Relaxed surfaces of S2Pt (R-3m)

Miller indices refer to the conventional cell with roughly a = 3.5 Å, c = 16.2 Å. A slab's termination, or an adsorbate's site, needn't be the most stable one. Unless it was free, the lattice is the bulk crystal's, which may come from another functional.

A (0001) slab (3 Pt and 6 S atoms), relaxed in r2SCAN+D4:
9
Lattice="3.532 0 0 -1.766 3.0588 0 0 0 27.7938" pbc="T T F"
S 0 0 7.117
Pt 0 2.039 8.361
S 1.766 1.02 9.598
S 0 2.039 12.658
Pt 1.766 1.02 13.897
S 0 0 15.136
S 1.766 1.02 18.195
Pt 0 0 19.432
S 0 2.039 20.677
